Relaxed structures from a DFT study of an O vacancy holding one H in amorphous Ga-Zn oxide (Ga:Zn = 1:2)

They can include metastable forms and reference structures, such as a clean host or a free molecule. Learned potentials proposed many of the starting structures, and made any amorphous part.

A periodic cell (Ga24HO83Zn48, charge -1), relaxed in HSE06:
156
Lattice="12.5606 0 0 0 12.5606 0 0 0 12.5606" pbc="T T T"
Zn 7.965 7.306 0.246
O 4.551 5.783 0.342
Zn 3.873 10.014 0.336
Zn 5.202 0.13 0.467
O 11.974 3.784 0.539
O 2.011 10.696 0.468
O 9.617 8.039 0.872
O 0.172 0.334 1.015
O 3.487 0.914 1.043
Ga 6.096 4.794 1.025
Ga 8.126 11.527 1.012
Zn 0.986 9.245 1.293
Ga 11.307 11.75 1.377
Zn 2.947 6.35 1.483
O 3.83 8.131 1.516
O 6.702 0.013 1.599
Zn 12.4 2.117 1.574
O 11.659 9.951 1.602
Ga 3.177 2.595 1.654
O 6.98 6.372 1.685
Zn 2.115 12.2 1.697
O 7.381 10.03 1.763
O 9.603 12.136 1.908
Zn 5.764 7.913 1.962
O 4.266 10.802 2.119
Zn 11.187 4.556 2.207
H 7.985 2.23 2.257
O 1.488 2.915 2.326
Zn 10.28 7.315 2.424
Ga 5.97 10.747 2.759
O 11.217 2.671 2.97
O 3.859 3.573 3.054
O 2.082 5.826 3.068
O 1.254 8.82 3.12
Zn 3.185 9.324 3.071
Zn 9.258 2.661 3.182
O 9.375 4.682 3.202
O 11.646 6.236 3.16
Ga 5.735 3.791 3.319
Zn 8.075 9.179 3.335
Zn 7.087 1.013 3.377
Zn 7.857 5.907 3.402
Zn 12.04 9.76 3.502
Ga 2.175 4.121 3.629
O 6.02 8.946 3.617
O 11.809 11.751 3.605
O 2.275 12.314 3.632
O 8.901 7.549 3.809
Zn 0.785 7.046 3.909
Zn 9.828 12.023 3.989
O 6.078 11.893 4.188
O 5.925 2.255 4.278
O 6.382 5.187 4.442
O 8.964 1.147 4.509
Zn 3.991 11.837 4.542
Zn 12.202 2.664 4.6
O 8.746 10.515 4.56
Ga 0.756 12.166 4.609
Zn 10.374 5.517 4.712
O 3.562 9.895 4.875
O 11.368 9.01 5.066
O 1.466 3.579 5.195
Zn 5.102 8.795 5.375
O 0.352 1.135 5.549
Zn 9.517 8.491 5.524
O 11.347 4.071 5.588
Zn 7.257 11.192 5.632
O 4.449 7.009 5.734
O 0.995 6.808 5.811
Ga 5.872 5.948 6.045
O 1.004 10.859 5.965
Zn 5.231 1.827 6.059
Zn 0.49 4.998 6.135
O 10.016 6.664 6.214
O 4.339 0.03 6.292
Zn 8.637 1.481 6.342
Zn 2.434 9.691 6.417
Ga 11.982 10.037 6.423
Zn 1.943 1.961 6.511
Zn 2.747 6.853 6.658
O 5.888 10.099 6.725
O 11.011 11.587 6.734
O 7.142 7.046 6.889
O 3.651 2.567 6.991
O 6.937 2.087 7.096
O 8.684 4.37 7.138
O 8.877 9.389 7.143
O 8.165 12.251 7.11
Zn 11.807 0.744 7.217
O 5.518 4.609 7.304
Zn 10.581 3.915 7.356
Zn 11.461 7.063 7.532
Ga 8.672 6.194 7.554
Ga 9.444 11.055 7.569
Ga 4.93 11.477 7.585
O 2.961 8.502 7.715
O 10.324 1.975 7.812
Zn 7.124 8.937 7.79
O 2.51 5.186 7.871
O 12.161 5.161 7.937
O 11.968 8.938 7.892
Ga 7.104 3.782 7.953
O 0.966 1.118 8.11
Ga 3.914 3.997 8.075
Zn 7.354 0.9 8.735
O 9.915 6.76 8.777
Ga 1.065 5.28 9.048
O 3.571 11.483 8.979
O 6.079 12.04 8.952
O 7.379 5.431 9.134
Zn 1.745 12.133 9.107
O 10.177 10.981 9.278
Zn 3.064 7.901 9.49
Ga 11.578 9.755 9.493
O 7.231 2.855 9.575
Zn 6.26 6.873 9.604
O 6.655 8.721 9.61
Ga 10.006 2.002 9.702
Zn 0.727 2.177 9.712
O 1.299 6.953 9.768
O 4.093 3.639 9.874
O 0.545 10.731 9.939
O 8.826 0.683 10.1
O 4.448 6.613 10.287
Ga 4.815 12.036 10.263
O 9.699 3.706 10.364
O 0.834 3.982 10.358
O 11.586 1.709 10.586
Ga 10.104 6.924 10.556
Zn 5.689 2.838 10.716
Ga 8.032 4.529 10.665
O 10.663 8.699 10.681
O 1.658 0.716 10.778
Ga 9.515 11.712 10.832
O 4.907 1.093 11.197
Zn 6.681 9.759 11.228
Zn 11.358 4.075 11.261
Zn 3.7 4.919 11.276
O 11.561 6.039 11.282
O 3.298 8.779 11.306
Zn 1.603 9.856 11.266
O 8.651 6.183 11.402
Zn 12.48 0.162 11.514
Ga 0.618 6.881 11.475
Zn 3.069 1.622 11.594
O 5.155 11.046 11.77
O 8.149 10.986 11.806
O 6.682 4.112 11.933
Ga 4.537 7.487 11.964
O 10.957 11.563 11.991
O 0.395 8.524 12.191
O 1.905 5.941 12.39
O 6.166 8.241 12.426
O 2.994 3.338 12.505
Zn 1.207 4.145 12.498
Zn 10.944 9.092 12.538

A periodic cell (Ga24HO83Zn48, charge +1), relaxed in r2SCAN:
156
Lattice="12.5606 0 0 0 12.5606 0 0 0 12.5606" pbc="T T T"
O 4.493 5.989 0.127
Zn 10.912 9.014 0.111
Zn 7.868 7.34 0.306
O 12.334 3.6 0.507
Zn 3.898 10.001 0.463
O 2.046 10.694 0.55
Zn 5.278 0.084 0.574
H 9.441 5.271 0.551
Ga 5.902 4.945 0.835
O 0.254 0.348 1.112
O 3.612 0.945 1.128
O 9.406 8.261 1.12
Ga 8.046 11.7 1.079
Zn 2.817 6.516 1.238
Zn 0.975 9.285 1.393
Ga 11.314 11.815 1.427
O 9.642 5.138 1.494
O 6.829 0.403 1.609
Ga 3.751 2.742 1.587
O 3.611 8.246 1.604
O 11.628 9.993 1.621
O 6.78 6.338 1.723
Zn 2.177 12.264 1.726
Zn 0.137 2.115 1.763
Zn 5.486 7.861 1.85
O 7.305 10.159 1.805
O 9.595 12.143 1.948
Zn 11.365 4.457 2.009
O 5.223 3.76 2.099
Zn 10.049 6.868 2.313
O 4.355 10.767 2.285
O 2.057 2.912 2.369
Zn 8.726 9.278 2.777
O 11.261 2.703 2.935
O 2.092 5.98 2.933
Ga 5.985 10.378 3.043
O 1.13 8.872 3.235
Zn 3.064 9.333 3.172
O 11.604 6.069 3.266
Ga 1.863 4.32 3.454
Zn 11.895 9.773 3.54
Zn 6.907 0.785 3.553
O 11.745 11.791 3.622
Ga 6.723 3.605 3.671
Zn 7.198 6.743 3.659
O 5.994 8.567 3.673
O 2.245 12.277 3.658
Zn 9.283 2.935 3.76
O 8.903 7.548 3.783
Zn 0.689 7.1 3.933
Zn 9.774 12.052 3.979
O 5.751 2.152 4.318
O 6.064 11.689 4.346
O 8.792 10.411 4.387
O 8.784 1.106 4.463
Zn 3.969 11.808 4.513
O 6.458 5.267 4.601
Ga 0.7 12.193 4.604
Zn 12.072 2.659 4.703
Zn 10.521 5.687 4.842
O 3.552 9.879 4.929
O 1.105 3.791 4.952
O 11.311 8.983 5.119
O 10.546 3.781 5.246
Zn 9.404 8.583 5.456
Zn 5.033 8.751 5.49
O 0.39 1.164 5.609
Zn 7.387 10.978 5.717
O 0.913 6.894 5.836
O 4.378 6.971 5.798
O 0.92 10.902 5.984
Zn 5.135 1.85 6.116
Ga 5.79 5.925 6.185
Zn 8.542 1.44 6.345
Zn 0.811 5.037 6.286
O 9.873 6.739 6.268
O 3.986 0.023 6.369
Zn 2.361 9.796 6.43
Ga 11.926 10.03 6.469
Zn 2.213 1.251 6.721
Zn 2.673 6.995 6.659
O 5.782 10.095 6.779
O 10.956 11.577 6.814
O 3.505 2.616 6.857
O 8.653 9.534 7.03
O 6.848 2.067 7.113
O 8.136 12.247 7.135
Zn 11.799 0.723 7.227
Zn 10.449 3.868 7.207
O 8.565 4.38 7.183
O 6.97 7.052 7.178
O 5.435 4.569 7.38
Zn 11.394 7.061 7.518
Ga 4.788 11.455 7.618
Ga 8.599 6.18 7.658
O 2.901 8.605 7.714
Ga 9.413 11.08 7.692
O 10.313 1.969 7.783
O 12.053 5.068 7.759
O 2.34 5.185 7.765
O 11.859 8.909 7.926
Ga 7.03 3.744 8.03
Ga 3.768 3.985 8.016
Zn 7.034 9.075 7.951
O 0.965 0.84 8.189
Zn 7.293 0.872 8.772
O 9.895 6.74 8.839
O 6.007 12.015 8.941
Ga 0.907 5.258 9.01
O 3.516 11.421 9.075
O 7.363 5.392 9.232
Zn 6.173 6.864 9.276
Zn 1.663 11.924 9.298
O 10.073 10.807 9.396
Zn 2.85 7.974 9.464
Zn 0.794 2.096 9.644
O 7.169 2.792 9.627
Ga 11.517 9.623 9.588
Ga 9.982 2.033 9.67
O 1.097 6.958 9.697
O 6.581 8.716 9.737
O 4.009 3.64 9.787
O 8.862 0.647 10.017
O 4.371 6.655 10.008
O 0.503 10.539 10.033
O 0.886 3.907 10.246
Ga 4.798 11.985 10.326
O 9.654 3.685 10.46
O 11.597 1.824 10.563
Ga 10.085 6.783 10.624
Zn 5.558 2.805 10.694
Ga 7.979 4.477 10.741
O 10.676 8.552 10.839
O 1.626 0.693 10.862
Ga 9.521 11.746 10.899
Zn 3.664 5.002 11.097
O 4.895 1.049 11.216
Zn 11.416 3.852 11.322
O 11.535 5.858 11.331
O 3.268 8.778 11.264
Zn 6.735 9.826 11.308
Zn 1.565 9.799 11.411
Ga 0.533 6.821 11.468
Zn 12.445 0.335 11.631
O 8.659 6.113 11.593
Ga 4.653 7.58 11.605
Zn 3.068 1.5 11.729
O 6.572 4.083 11.927
O 5.155 11.031 11.874
O 8.13 11.078 11.886
O 10.974 11.709 12.037
O 1.923 5.866 12.2
Zn 1.445 3.987 12.283
O 3.263 3.339 12.417
O 0.39 8.401 12.35
O 6.122 8.298 12.469

A periodic cell (Ga24HO83Zn48, charge +1), relaxed in HSE06:
156
Lattice="12.5606 0 0 0 12.5606 0 0 0 12.5606" pbc="T T T"
O 4.499 5.975 0.129
Zn 10.899 9.016 0.111
Zn 7.857 7.333 0.315
Zn 3.884 10.004 0.437
Zn 5.282 0.101 0.5
O 2.035 10.698 0.544
O 12.378 3.65 0.567
H 9.441 5.272 0.577
Ga 5.892 4.925 0.845
Ga 8.052 11.694 1.047
O 0.243 0.345 1.142
O 3.624 0.94 1.112
O 9.399 8.252 1.125
Zn 2.821 6.49 1.235
Zn 0.958 9.296 1.379
Ga 11.316 11.795 1.42
O 6.835 0.411 1.524
O 9.651 5.133 1.513
Ga 3.737 2.733 1.574
O 3.606 8.228 1.579
O 11.618 9.982 1.633
O 6.764 6.324 1.725
Zn 2.194 12.263 1.733
Zn 0.13 2.123 1.766
Zn 5.475 7.851 1.837
O 7.301 10.177 1.795
O 9.599 12.137 1.911
Zn 11.388 4.489 2.047
O 5.207 3.741 2.098
Zn 10.034 6.867 2.333
O 4.344 10.743 2.262
O 2.084 2.87 2.416
Zn 8.701 9.266 2.77
O 11.268 2.716 2.95
O 2.097 5.927 2.913
Ga 5.97 10.374 3.018
Zn 3.066 9.328 3.149
O 1.138 8.859 3.211
O 11.595 6.085 3.292
Zn 6.842 0.774 3.437
Ga 1.888 4.284 3.478
Zn 11.932 9.773 3.556
O 11.744 11.784 3.628
Zn 9.31 2.933 3.701
Ga 6.75 3.617 3.676
Zn 7.18 6.741 3.653
O 5.989 8.572 3.651
O 2.236 12.264 3.665
O 8.883 7.547 3.789
Zn 0.723 7.077 3.901
Zn 9.768 12.03 3.937
O 8.737 1.088 4.327
O 5.812 2.15 4.346
O 6.052 11.687 4.313
O 8.781 10.408 4.367
Zn 3.955 11.792 4.527
O 6.475 5.262 4.619
Ga 0.693 12.191 4.612
Zn 12.07 2.674 4.728
Zn 10.518 5.683 4.873
O 3.545 9.865 4.918
O 1.094 3.812 4.968
O 11.3 9.002 5.127
O 10.536 3.779 5.26
Zn 9.407 8.583 5.456
Zn 5.03 8.753 5.477
O 0.393 1.16 5.612
Zn 7.383 10.938 5.696
O 1.001 6.908 5.784
O 4.419 6.966 5.789
O 0.908 10.884 5.974
Zn 8.123 1.378 6.063
Zn 5.057 1.87 6.098
Ga 5.812 5.917 6.201
Zn 0.825 5.082 6.292
O 9.857 6.744 6.288
O 3.995 0.039 6.364
Zn 2.338 9.758 6.406
Ga 11.911 10.037 6.477
Zn 2.185 1.28 6.73
Zn 2.722 6.983 6.662
O 3.46 2.659 6.842
O 5.781 10.103 6.766
O 10.968 11.593 6.829
O 8.638 9.582 7.006
O 6.75 2.076 7.14
O 8.132 12.285 7.095
Zn 10.44 3.827 7.217
O 8.556 4.365 7.209
O 6.979 7.039 7.204
Zn 11.822 0.731 7.259
O 5.436 4.576 7.397
Zn 11.356 7.066 7.567
Ga 4.806 11.474 7.604
Ga 8.598 6.161 7.668
O 2.92 8.602 7.707
Ga 9.409 11.123 7.67
O 12.067 5.131 7.752
O 2.355 5.204 7.783
O 11.841 8.914 7.929
Zn 7.039 9.078 7.942
O 10.607 2.076 7.998
Ga 3.767 3.996 8.024
Ga 7.024 3.748 8.061
O 0.994 0.842 8.214
Zn 7.338 0.878 8.782
O 9.865 6.727 8.866
O 6.027 12.026 8.923
Ga 0.905 5.271 9.008
O 3.539 11.426 9.05
O 7.354 5.369 9.266
Zn 6.189 6.865 9.294
Zn 1.682 11.924 9.307
O 10.055 10.802 9.374
Zn 2.859 7.967 9.457
O 7.184 2.77 9.63
Ga 11.508 9.633 9.585
Zn 0.738 2.081 9.678
O 1.099 6.966 9.699
O 6.612 8.713 9.727
Ga 10.053 2.049 9.772
O 4.028 3.64 9.786
O 8.922 0.65 10.012
O 4.383 6.662 10.023
O 0.507 10.528 10.015
O 0.895 3.914 10.228
Ga 4.813 11.981 10.295
O 9.641 3.67 10.57
Ga 10.081 6.789 10.643
O 11.622 1.86 10.747
Zn 5.574 2.8 10.689
Ga 7.982 4.476 10.776
O 10.669 8.558 10.833
O 1.634 0.674 10.872
Ga 9.54 11.733 10.89
Zn 3.676 5.006 11.088
O 4.892 1.042 11.185
O 11.538 5.874 11.341
O 3.266 8.782 11.26
Zn 6.732 9.819 11.297
Zn 11.395 3.876 11.42
Zn 1.55 9.79 11.409
Ga 0.537 6.83 11.461
O 8.663 6.114 11.613
Ga 4.631 7.576 11.624
Zn 12.47 0.32 11.681
Zn 3.074 1.506 11.71
O 5.155 11.027 11.84
O 6.573 4.069 11.944
O 8.139 11.075 11.863
O 10.992 11.665 12.027
Zn 1.441 4.011 12.233
O 1.934 5.883 12.179
O 0.377 8.4 12.346
O 3.244 3.333 12.418
O 6.115 8.29 12.461

A periodic cell (Ga24HO83Zn48, charge +1), relaxed in r2SCAN:
156
Lattice="12.5606 0 0 0 12.5606 0 0 0 12.5606" pbc="T T T"
O 3.047 3.364 0.045
O 4.566 5.964 0.118
Zn 7.982 7.485 0.248
Zn 3.929 9.934 0.396
Zn 5.261 0.115 0.53
O 2.07 10.662 0.461
O 12.014 3.768 0.556
Ga 6.026 4.976 0.81
O 9.59 8.233 0.948
O 0.234 0.357 1.048
O 3.53 0.875 1.041
Ga 8.118 11.616 0.999
Zn 1.033 9.227 1.293
Zn 2.972 6.442 1.371
Ga 11.354 11.78 1.419
O 6.885 0.348 1.494
Zn 12.455 2.124 1.633
O 6.998 6.44 1.631
O 11.722 9.974 1.594
Ga 3.226 2.523 1.718
O 3.792 8.191 1.652
Zn 2.188 12.146 1.703
O 7.285 10.19 1.805
Zn 5.706 7.905 1.941
O 9.626 12.155 1.912
H 7.107 2.429 2.011
Zn 11.203 4.554 2.189
O 4.245 10.858 2.175
O 1.564 2.892 2.429
Zn 10.361 7.381 2.386
Ga 5.874 10.625 2.923
O 7.077 2.649 2.96
O 11.218 2.69 2.991
Ga 5.727 4.053 3.036
O 2.257 5.76 3.018
O 11.67 6.243 3.124
O 1.22 8.78 3.133
Zn 3.135 9.301 3.136
O 9.372 4.705 3.209
Zn 8.154 9.218 3.205
O 4.033 3.263 3.27
Zn 7.877 5.975 3.357
Zn 7.161 0.733 3.488
Zn 12.026 9.721 3.487
Zn 9.322 2.829 3.61
O 11.793 11.757 3.584
O 2.263 12.353 3.647
Ga 2.334 4.085 3.692
O 6.051 8.882 3.662
Zn 0.884 6.958 3.832
O 8.923 7.587 3.767
Zn 9.853 12.005 3.978
O 6.001 11.939 4.25
O 6.41 5.147 4.393
O 8.909 1.153 4.468
O 8.647 10.594 4.509
Zn 12.302 2.714 4.563
Zn 3.897 11.846 4.603
Ga 0.724 12.198 4.593
Zn 10.424 5.598 4.693
O 3.56 9.898 4.897
O 11.269 9.036 5.037
O 1.53 3.592 5.243
Zn 5.062 8.734 5.402
O 11.346 4.088 5.54
Zn 9.444 8.5 5.508
O 0.319 1.158 5.557
O 4.407 6.944 5.649
O 0.998 6.81 5.748
Zn 7.223 11.107 5.716
O 0.943 10.869 5.931
Ga 5.821 5.889 6.001
Zn 0.497 5.014 6.135
O 9.944 6.681 6.205
Zn 8.613 1.473 6.384
Zn 2.342 9.699 6.388
Ga 11.913 10.056 6.384
O 4.237 12.441 6.433
O 6.834 2.257 6.51
Zn 5.115 1.57 6.616
Zn 1.871 1.958 6.56
Zn 2.73 6.857 6.62
O 5.862 10.016 6.741
O 10.927 11.621 6.66
O 7.032 6.967 7.016
O 8.67 4.313 7.059
O 8.781 9.458 7.083
Zn 11.759 0.74 7.214
O 3.554 2.481 7.207
O 8.099 12.294 7.186
Zn 10.577 3.892 7.307
O 5.441 4.601 7.299
Ga 8.644 6.119 7.547
Zn 11.399 7.073 7.528
O 3.015 8.537 7.633
Ga 9.423 11.083 7.592
Ga 4.828 11.252 7.702
O 10.242 1.959 7.788
Ga 7.054 3.676 7.799
O 2.45 5.203 7.833
O 11.912 8.943 7.847
O 12.102 5.174 7.912
Zn 7.127 8.944 7.873
O 0.89 1.089 8.135
Ga 3.85 4.035 8.13
O 9.849 6.77 8.772
Zn 7.358 0.647 8.879
Ga 1.014 5.303 9.031
O 6.054 11.815 9.028
O 7.365 5.26 9.107
O 3.512 11.405 9.095
Zn 1.713 12.143 9.142
O 7 2.51 9.232
Zn 6.182 6.757 9.21
O 10.203 10.992 9.27
Zn 2.972 7.951 9.414
Ga 11.615 9.752 9.477
O 6.587 8.622 9.642
Ga 9.964 2.021 9.701
Zn 0.748 2.218 9.695
O 1.231 7 9.718
O 4.049 3.668 9.923
O 0.588 10.688 9.908
O 4.415 6.616 10.013
O 8.852 0.668 10.184
Ga 4.776 12.004 10.347
O 9.62 3.716 10.384
O 0.875 4.008 10.355
Ga 10.136 6.952 10.542
O 11.57 1.839 10.6
Zn 5.702 2.836 10.615
Ga 8.082 4.7 10.717
O 10.693 8.716 10.683
O 1.658 0.778 10.795
Ga 9.584 11.695 10.87
O 4.923 1.097 11.188
Zn 3.571 4.991 11.222
O 3.347 8.778 11.245
Zn 6.722 9.802 11.183
Zn 11.374 4.003 11.253
O 11.552 5.997 11.264
Zn 1.648 9.866 11.259
O 8.664 6.307 11.437
Ga 0.6 6.878 11.452
Zn 12.497 0.28 11.569
Zn 3.104 1.672 11.605
Ga 4.721 7.552 11.6
O 6.708 4.11 11.837
O 8.206 10.95 11.823
O 5.191 11.04 11.861
O 11.04 11.591 11.999
O 0.422 8.518 12.189
O 1.921 5.925 12.325
O 6.169 8.332 12.434
Zn 1.242 4.122 12.542
Zn 10.98 9.166 12.528

A periodic cell (Ga24HO83Zn48, charge +1), relaxed in HSE06:
156
Lattice="12.5606 0 0 0 12.5606 0 0 0 12.5606" pbc="T T T"
O 3.038 3.356 0.052
O 4.566 5.958 0.125
Zn 7.982 7.463 0.245
Zn 3.917 9.948 0.384
Zn 5.265 0.122 0.509
O 2.059 10.665 0.469
O 12.023 3.768 0.559
Ga 6.027 4.972 0.812
O 9.598 8.193 0.939
O 3.534 0.88 1.047
Ga 8.118 11.616 0.996
O 0.214 0.363 1.053
Zn 1.014 9.239 1.292
Zn 2.974 6.429 1.376
Ga 11.346 11.771 1.396
O 6.886 0.348 1.478
Zn 12.456 2.132 1.648
O 6.991 6.436 1.631
O 3.793 8.184 1.635
O 11.705 9.974 1.596
Ga 3.223 2.525 1.72
Zn 2.183 12.157 1.704
O 7.288 10.196 1.808
Zn 5.706 7.912 1.932
O 9.628 12.163 1.894
H 7.084 2.428 2
Zn 11.206 4.555 2.188
O 4.248 10.85 2.166
O 1.57 2.873 2.447
Zn 10.335 7.372 2.412
O 7.066 2.647 2.944
Ga 5.873 10.63 2.914
O 11.219 2.7 3.001
Ga 5.722 4.05 3.045
O 2.26 5.738 3.016
O 11.669 6.239 3.122
O 1.224 8.777 3.124
Zn 3.137 9.305 3.118
O 9.37 4.714 3.204
Zn 8.138 9.234 3.236
O 4.032 3.258 3.269
Zn 7.866 5.973 3.357
Zn 7.16 0.731 3.471
Zn 12.055 9.741 3.496
Zn 9.316 2.832 3.58
O 11.796 11.759 3.59
Ga 2.336 4.071 3.697
O 6.046 8.891 3.653
O 2.255 12.341 3.651
Zn 0.889 6.949 3.818
O 8.904 7.592 3.776
Zn 9.854 12.018 3.956
O 5.996 11.942 4.234
O 6.405 5.14 4.399
O 8.902 1.163 4.455
O 8.637 10.626 4.497
Zn 12.303 2.716 4.575
Zn 3.897 11.84 4.6
Ga 0.721 12.198 4.6
Zn 10.431 5.587 4.693
O 3.56 9.893 4.887
O 11.264 9.053 5.032
O 1.533 3.59 5.246
Zn 5.06 8.738 5.396
O 11.354 4.091 5.549
Zn 9.459 8.482 5.517
O 0.319 1.155 5.56
O 1.021 6.798 5.728
O 4.426 6.944 5.657
Zn 7.223 11.116 5.715
O 0.935 10.856 5.922
Ga 5.83 5.884 6.008
Zn 0.504 5.017 6.139
O 9.947 6.668 6.209
Zn 8.602 1.468 6.369
Zn 2.337 9.682 6.367
Ga 11.906 10.056 6.387
O 4.252 12.453 6.42
O 6.837 2.258 6.53
Zn 5.106 1.595 6.604
Zn 1.869 1.964 6.57
Zn 2.743 6.849 6.618
O 5.856 10.029 6.739
O 10.939 11.618 6.692
O 7.043 6.961 7.01
O 8.67 4.315 7.076
O 8.773 9.471 7.061
Zn 11.764 0.745 7.22
O 3.553 2.497 7.21
O 8.111 12.296 7.187
Zn 10.578 3.896 7.308
O 5.449 4.596 7.299
Ga 8.643 6.117 7.549
Zn 11.391 7.067 7.541
O 2.999 8.53 7.629
Ga 9.425 11.08 7.593
Ga 4.835 11.276 7.693
O 10.254 1.968 7.801
Ga 7.058 3.679 7.811
O 2.461 5.205 7.845
O 11.899 8.942 7.845
O 12.117 5.178 7.915
Zn 7.122 8.941 7.852
O 0.896 1.093 8.139
Ga 3.86 4.04 8.135
O 9.844 6.758 8.775
Zn 7.373 0.651 8.882
Ga 1.022 5.307 9.032
O 6.049 11.841 9.016
O 7.358 5.26 9.118
O 3.519 11.424 9.08
O 7.01 2.515 9.24
Zn 1.707 12.139 9.157
Zn 6.202 6.772 9.252
O 10.183 10.964 9.277
Zn 2.982 7.945 9.411
Ga 11.61 9.747 9.475
O 6.619 8.632 9.633
Ga 9.966 2.025 9.705
Zn 0.749 2.215 9.703
O 1.239 6.995 9.726
O 4.066 3.679 9.923
O 0.588 10.669 9.899
O 4.426 6.63 10.036
O 8.87 0.662 10.178
O 0.892 4.011 10.347
Ga 4.777 12.009 10.334
O 9.61 3.706 10.401
Ga 10.137 6.944 10.54
O 11.57 1.859 10.604
Zn 5.707 2.833 10.617
Ga 8.078 4.691 10.72
O 10.706 8.7 10.681
O 1.652 0.779 10.803
Ga 9.583 11.687 10.869
O 4.915 1.095 11.182
Zn 3.58 4.996 11.221
O 3.34 8.784 11.245
Zn 6.718 9.8 11.184
Zn 11.36 3.999 11.267
O 11.556 5.991 11.255
Zn 1.629 9.856 11.272
O 8.667 6.297 11.429
Ga 0.6 6.872 11.451
Zn 12.483 0.314 11.584
Zn 3.103 1.662 11.619
Ga 4.697 7.555 11.63
O 6.714 4.105 11.849
O 5.185 11.046 11.843
O 8.205 10.958 11.823
O 11.038 11.604 11.99
O 0.416 8.501 12.199
O 1.923 5.928 12.325
O 6.167 8.325 12.425
Zn 1.241 4.127 12.509
Zn 10.98 9.128 12.535

A periodic cell (Ga24HO83Zn48, charge +1), relaxed in r2SCAN:
156
Lattice="12.5606 0 0 0 12.5606 0 0 0 12.5606" pbc="T T T"
O 2.743 3.351 0.025
Zn 8.046 7.522 0.225
O 4.44 5.56 0.26
Ga 6.245 5.557 0.261
Zn 3.95 10.033 0.36
O 2.095 10.747 0.38
Zn 5.318 0.285 0.494
O 12.015 3.816 0.593
Zn 1.22 4.566 0.641
O 0.235 0.313 0.981
O 4.125 8.144 1.017
O 9.527 8.37 0.978
Ga 8.06 11.61 1.047
Zn 1.06 9.286 1.169
O 3.719 0.851 1.376
Ga 11.346 11.773 1.423
Zn 12.463 2.107 1.494
O 6.898 0.408 1.553
Ga 3.214 2.536 1.598
Zn 3.241 6.352 1.623
O 11.75 9.963 1.583
Zn 2.166 12.256 1.609
O 7.208 10.121 1.737
O 6.922 6.38 1.772
O 9.607 12.099 1.921
Zn 11.059 4.487 2.179
O 4.168 10.654 2.232
Zn 10.286 7.378 2.33
O 1.578 2.634 2.486
O 1.692 5.489 2.5
Zn 5.356 7.452 2.54
O 11.258 2.605 2.941
Ga 5.811 10.426 2.912
O 3.95 3.725 2.96
O 1.233 8.748 3.002
O 11.52 6.203 3.088
H 4.147 6.49 3.101
Zn 8.107 9.092 3.115
O 9.287 4.529 3.261
Zn 2.763 9.847 3.319
Zn 7.837 5.825 3.39
Zn 6.917 0.78 3.477
Zn 11.974 9.677 3.454
Ga 2.151 4.062 3.561
Zn 0.773 6.927 3.622
O 11.745 11.73 3.584
O 2.242 11.979 3.607
Zn 9.479 2.695 3.721
O 8.888 7.467 3.756
O 6.066 8.769 3.765
Zn 9.759 11.932 3.945
Ga 5.423 3.707 4.022
O 6.011 11.736 4.212
O 5.802 2.045 4.447
O 8.769 1.117 4.455
Zn 12.332 2.655 4.518
O 8.687 10.412 4.467
O 6.413 5.084 4.584
Ga 0.701 12.128 4.574
Zn 10.353 5.592 4.702
Zn 4.012 11.86 4.681
O 11.327 8.973 5.036
O 3.57 9.937 5.047
O 1.523 3.6 5.182
O 0.403 1.126 5.493
O 11.284 4.012 5.462
O 1.157 6.668 5.461
Zn 9.442 8.477 5.463
Zn 5.027 8.749 5.507
O 4.482 6.925 5.746
Zn 7.26 11.024 5.655
Zn 0.416 5.023 6.009
O 0.925 10.858 5.965
Ga 5.908 5.962 6.207
O 9.998 6.681 6.234
Zn 8.648 1.396 6.415
Zn 5.253 1.664 6.36
Ga 11.89 10.039 6.39
Zn 1.947 1.962 6.512
Zn 2.732 6.806 6.549
Zn 2.328 9.744 6.513
O 4.362 12.509 6.459
O 10.925 11.612 6.657
O 5.905 10.03 6.8
O 7.206 7.056 6.899
O 3.652 2.574 7.012
O 8.889 9.388 7.112
O 8.091 12.194 7.107
Zn 11.812 0.714 7.163
O 6.965 2.058 7.189
O 8.683 4.365 7.151
Zn 10.587 3.901 7.287
O 5.532 4.57 7.396
Ga 8.693 6.181 7.628
Zn 11.406 7.121 7.58
O 2.971 8.445 7.598
Ga 9.42 11.054 7.603
O 10.305 1.946 7.729
Ga 4.968 11.349 7.733
O 2.509 5.191 7.817
O 12.125 5.215 7.782
Zn 7.18 8.873 7.821
O 11.962 8.972 7.889
O 0.956 1.102 8.043
Ga 7.142 3.778 8.025
Ga 3.88 4.006 8.125
Zn 7.338 0.871 8.835
O 9.937 6.761 8.84
Ga 1.018 5.296 8.936
O 3.562 11.459 9.056
O 6.095 11.965 9.146
Zn 1.759 12.169 9.053
O 7.448 5.492 9.202
O 10.177 11.001 9.29
Zn 3.051 7.864 9.366
Ga 11.591 9.781 9.513
O 7.289 2.871 9.636
O 1.221 6.996 9.616
O 6.635 8.811 9.615
Ga 10.08 1.991 9.665
Zn 0.692 2.154 9.656
Zn 6.313 6.914 9.874
O 3.985 3.556 9.953
O 0.517 10.843 9.951
O 8.854 0.713 10.093
O 0.8 3.972 10.187
O 4.321 6.54 10.194
O 9.884 3.718 10.312
Ga 4.693 12.143 10.373
O 11.624 1.523 10.521
Ga 10.184 6.917 10.619
O 1.772 0.754 10.715
Ga 8.229 4.542 10.659
O 10.641 8.721 10.688
Zn 5.746 2.926 10.772
Zn 6.722 10.177 10.868
Ga 9.578 11.777 10.867
O 3.379 8.907 11.034
Zn 1.735 9.924 11.136
Zn 3.041 2.078 11.155
Zn 11.587 4.11 11.233
Zn 3.383 4.968 11.234
O 4.859 1.22 11.253
O 11.649 6.073 11.35
Ga 0.675 6.978 11.375
Zn 0.049 0.028 11.453
O 8.845 6.114 11.59
Ga 4.391 7.496 11.845
O 8.159 11.085 11.819
O 6.862 4.115 11.922
O 6.336 7.264 11.889
O 5.218 11.14 11.853
O 0.439 8.642 12.05
O 10.998 11.496 12.021
O 1.989 6.079 12.284
Zn 10.953 9.283 12.487
